Relaxed structures: P-4m2 InGaP2(001) [zincblende (100)] on Pnma SrSnO3(010)

2 cells of InGaP2(001) on 1 of SrSnO3(010), with [110] along [001]; the film is strained by +1.5% and +1.5% in the plane and −1.5% along its normal. The learned potential PET-MAD placed the film on the substrate, for up to three pairs of terminations. DFT then relaxed up to 6 Å on each side of the interface, with the rest of the substrate held and the rest of the film rigid, and the same atoms of each slab alone.

The interface (8 Ga, 8 In, 30 O, 16 P, 10 Sn and 10 Sr atoms), relaxed in r2SCAN+rVV10:
82
Lattice="5.7181 0 0 0 5.7189 0 0 0 56" pbc="T T F"
O 0.296 0.087 7.505
O 2.564 2.946 7.506
Sr 0.093 2.667 7.681
Sr 2.773 5.524 7.681
O 4.036 1.17 9.305
O 4.541 4.031 9.302
Sn 2.87 2.846 9.519
Sn 5.71 5.705 9.518
O 1.186 1.665 9.798
O 1.673 4.523 9.796
O 3.232 2.777 11.548
O 5.347 5.635 11.548
Sr 2.837 0.162 11.576
Sr 0.023 3.024 11.575
O 1.242 1.615 13.287
O 1.617 4.475 13.287
Sn 0 0 13.569
Sn 2.859 2.859 13.569
O 4.101 1.244 13.852
O 4.476 4.103 13.852
O 0.38 0.071 15.59
Sr 5.689 2.712 15.59
O 2.479 2.93 15.59
Sr 2.888 5.571 15.59
O 4.101 1.244 17.328
O 4.476 4.103 17.328
Sn 0 0 17.61
Sn 2.859 2.859 17.61
O 1.242 1.615 17.892
O 1.617 4.475 17.892
Sr 2.83 0.148 19.63
O 3.24 2.789 19.63
Sr 0.029 3.007 19.63
O 5.338 5.648 19.63
O 1.253 1.611 21.329
O 1.617 4.475 21.426
Sn 5.715 0.012 21.643
Sn 2.867 2.858 21.646
O 4.108 1.246 21.88
O 4.473 4.111 21.945
O 0.366 0.18 23.66
O 2.49 2.724 23.66
Sr 5.714 2.737 23.66
Sr 2.866 5.665 23.669
O 4.367 4.201 25.193
O 4.212 1.342 25.436
Sn 2.907 2.906 25.643
Sn 5.675 5.637 25.639
O 1.553 4.405 25.71
O 1.324 1.527 26.062
Ga 1.426 1.411 27.892
P 3.021 2.926 28.407
P 5.603 5.562 28.407
In 1.456 4.247 29.923
In 4.311 1.383 29.962
P 0.036 2.817 31.475
P 2.868 5.677 31.477
Ga 1.452 1.387 32.761
Ga 4.311 4.247 32.761
P 2.882 2.817 34.048
P 0.023 5.676 34.048
In 4.311 1.387 35.572
In 1.452 4.247 35.572
P 0.023 2.817 37.097
P 2.882 5.676 37.097
Ga 1.452 1.387 38.384
Ga 4.311 4.247 38.384
P 2.882 2.817 39.671
P 0.023 5.676 39.671
In 4.311 1.387 41.196
In 1.452 4.247 41.196
P 0.023 2.817 42.72
P 2.882 5.676 42.72
Ga 1.452 1.387 44.007
Ga 4.311 4.247 44.007
P 2.875 2.817 45.281
P 0.026 5.683 45.281
In 4.313 1.392 46.816
In 1.451 4.249 46.818
P 2.765 0.083 48.433
P 0.138 2.704 48.433
Ga 4.306 4.251 48.507

The strained slab of P-4m2 InGaP2(001) [zincblende (100)] alone (8 Ga, 8 In and 16 P atoms), relaxed in r2SCAN+rVV10:
32
Lattice="5.7181 0 0 0 5.7189 0 0 0 33.6" pbc="T T F"
Ga 1.46 1.389 6.675
P 3.004 2.94 6.752
P 5.627 5.562 6.75
In 4.314 1.389 8.367
In 1.453 4.25 8.368
P 0.023 2.818 9.902
P 2.889 5.672 9.901
Ga 1.455 1.385 11.179
Ga 4.314 4.245 11.179
P 2.885 2.815 12.466
P 0.026 5.674 12.466
In 4.314 1.385 13.991
In 1.455 4.245 13.991
P 0.026 2.815 15.515
P 2.885 5.674 15.515
Ga 1.455 1.385 16.802
Ga 4.314 4.245 16.802
P 2.885 2.815 18.089
P 0.026 5.674 18.089
In 4.314 1.385 19.614
In 1.455 4.245 19.614
P 0.026 2.815 21.139
P 2.885 5.674 21.139
Ga 1.455 1.385 22.425
Ga 4.314 4.245 22.425
P 2.879 2.815 23.7
P 0.029 5.68 23.699
In 4.316 1.39 25.234
In 1.454 4.247 25.236
P 2.768 0.08 26.851
P 0.141 2.702 26.851
Ga 4.309 4.249 26.925

The interface (8 Ga, 8 In, 30 O, 16 P, 10 Sn and 10 Sr atoms), relaxed in r2SCAN+rVV10:
82
Lattice="5.7181 0 0 0 5.7189 0 0 0 53.76" pbc="T T F"
O 0.296 0.087 6.536
O 2.564 2.946 6.537
Sr 0.093 2.667 6.712
Sr 2.773 5.524 6.712
O 4.036 1.17 8.336
O 4.541 4.031 8.332
Sn 5.71 5.705 8.549
Sn 2.87 2.846 8.55
O 1.186 1.665 8.829
O 1.673 4.523 8.827
Sr 2.837 0.162 10.607
O 3.232 2.777 10.579
Sr 0.023 3.024 10.606
O 5.347 5.635 10.578
O 1.242 1.615 12.318
O 1.617 4.475 12.318
Sn 0 0 12.6
Sn 2.859 2.859 12.6
O 4.101 1.244 12.883
O 4.476 4.103 12.883
O 0.38 0.071 14.621
Sr 5.689 2.712 14.621
O 2.479 2.93 14.621
Sr 2.888 5.571 14.621
O 4.101 1.244 16.359
O 4.476 4.103 16.359
Sn 0 0 16.641
Sn 2.859 2.859 16.641
O 1.242 1.615 16.923
O 1.617 4.475 16.923
Sr 2.83 0.148 18.661
O 3.24 2.789 18.661
Sr 0.029 3.007 18.661
O 5.338 5.648 18.661
O 1.257 1.604 20.4
O 1.614 4.47 20.39
Sn 2.864 2.866 20.681
Sn 0 5.711 20.673
O 4.48 4.102 20.939
O 4.116 1.257 20.954
O 0.381 0.08 22.692
Sr 5.711 2.664 22.66
O 2.468 2.946 22.706
Sr 2.874 5.599 22.668
O 4.497 4.106 24.215
O 4.057 1.219 24.458
Sn 2.919 2.936 24.716
Sn 5.643 5.675 24.685
O 1.216 1.678 24.919
O 1.852 4.714 24.977
In 2.129 0.549 26.523
P 3.278 2.595 27.359
P 5.709 5.183 27.357
Ga 1.638 3.837 28.62
Ga 4.62 1.069 28.693
P 3.079 5.352 29.931
P 0.261 2.493 30.001
In 1.669 1.057 31.491
In 4.528 3.917 31.491
P 3.099 2.487 33.016
P 0.239 5.346 33.016
Ga 4.528 1.057 34.302
Ga 1.669 3.917 34.302
P 0.239 2.487 35.589
P 3.099 5.346 35.589
In 1.669 1.057 37.114
In 4.528 3.917 37.114
P 3.099 2.487 38.639
P 0.239 5.346 38.639
Ga 4.528 1.057 39.925
Ga 1.669 3.917 39.925
P 0.239 2.487 41.212
P 3.099 5.346 41.212
In 1.669 1.057 42.737
In 4.528 3.917 42.737
P 3.108 2.495 44.255
P 0.233 5.335 44.256
Ga 4.53 1.055 45.568
Ga 1.672 3.919 45.572
P 0.482 2.25 46.943
P 2.86 5.594 46.946
In 4.523 3.915 47.252

The strained slab of P-4m2 InGaP2(001) [zincblende (100)] alone (8 Ga, 8 In and 16 P atoms), relaxed in r2SCAN+rVV10:
32
Lattice="5.7181 0 0 0 5.7189 0 0 0 33.6" pbc="T T F"
In 1.675 1.044 6.619
P 3.341 2.712 6.967
P 0.008 5.097 6.967
Ga 4.534 1.045 8.34
Ga 1.675 3.904 8.34
P 0.252 2.467 9.654
P 3.1 5.337 9.654
In 1.675 1.041 11.179
In 4.534 3.901 11.179
P 3.104 2.471 12.703
P 0.245 5.33 12.703
Ga 4.534 1.041 13.99
Ga 1.675 3.901 13.99
P 0.245 2.471 15.277
P 3.104 5.33 15.277
In 1.675 1.041 16.802
In 4.534 3.901 16.802
P 3.104 2.471 18.326
P 0.245 5.33 18.326
Ga 4.534 1.041 19.613
Ga 1.675 3.901 19.613
P 0.245 2.471 20.9
P 3.104 5.33 20.9
In 1.675 1.041 22.425
In 4.534 3.901 22.425
P 3.113 2.479 23.942
P 0.239 5.319 23.944
Ga 4.536 1.039 25.256
Ga 1.678 3.903 25.26
P 0.487 2.233 26.631
P 2.866 5.578 26.634
In 4.529 3.899 26.94

The interface (8 Ga, 8 In, 30 O, 16 P, 10 Sn and 10 Sr atoms), relaxed in r2SCAN+rVV10:
82
Lattice="5.7181 0 0 0 5.7189 0 0 0 56" pbc="T T F"
O 1.209 1.628 7.414
O 1.644 4.476 7.428
Sn 2.815 2.835 7.673
Sn 0.05 5.699 7.68
O 4.165 1.298 7.871
O 4.42 4.159 7.871
Sr 5.684 2.725 9.599
Sr 2.896 5.584 9.597
O 0.364 0.062 9.672
O 2.497 2.914 9.669
O 4.093 1.234 11.39
O 4.482 4.096 11.387
Sn 2.861 2.86 11.684
Sn 5.717 5.718 11.683
O 1.242 1.615 11.959
O 1.617 4.475 11.959
Sr 2.83 0.148 13.697
O 3.24 2.789 13.697
Sr 0.029 3.007 13.697
O 5.338 5.648 13.697
O 1.242 1.615 15.435
O 1.617 4.475 15.435
Sn 0 0 15.717
Sn 2.859 2.859 15.717
O 4.101 1.244 15.999
O 4.476 4.103 15.999
O 0.38 0.071 17.737
Sr 5.689 2.712 17.737
O 2.479 2.93 17.737
Sr 2.888 5.571 17.737
O 4.101 1.244 19.475
O 4.476 4.103 19.475
Sn 0 0 19.758
Sn 2.859 2.859 19.758
O 1.242 1.615 20.04
O 1.617 4.475 20.04
Sr 2.836 0.164 21.752
O 3.233 2.769 21.789
Sr 0.03 3.014 21.768
O 5.328 5.65 21.761
O 1.204 1.627 23.543
O 1.659 4.539 23.486
Sn 2.871 2.857 23.81
Sn 0.011 5.705 23.775
O 4.564 4.056 24.039
O 4.103 1.196 24.091
Sr 0.089 2.685 25.734
O 2.49 3.045 25.738
Sr 2.941 5.476 25.753
O 0.265 0.022 25.919
Ga 0.326 5.512 27.805
P 4.571 3.91 28.433
P 1.945 1.234 28.472
In 0.386 2.574 30.028
In 3.221 5.412 30.059
P 4.686 1.121 31.561
P 1.82 3.966 31.581
Ga 3.254 2.545 32.854
Ga 0.395 5.404 32.854
P 1.825 1.115 34.141
P 4.684 3.975 34.141
In 0.395 2.545 35.666
In 3.254 5.404 35.666
P 4.684 1.115 37.191
P 1.825 3.975 37.191
Ga 3.254 2.545 38.477
Ga 0.395 5.404 38.477
P 1.825 1.115 39.764
P 4.684 3.975 39.764
In 0.395 2.545 41.289
In 3.254 5.404 41.289
P 4.684 1.115 42.814
P 1.825 3.975 42.814
Ga 3.254 2.545 44.1
Ga 0.395 5.404 44.1
P 1.819 1.115 45.375
P 4.687 3.981 45.375
In 0.394 2.547 46.911
In 3.256 5.409 46.909
P 4.799 1.003 48.526
P 1.708 4.1 48.526
Ga 3.249 2.549 48.6
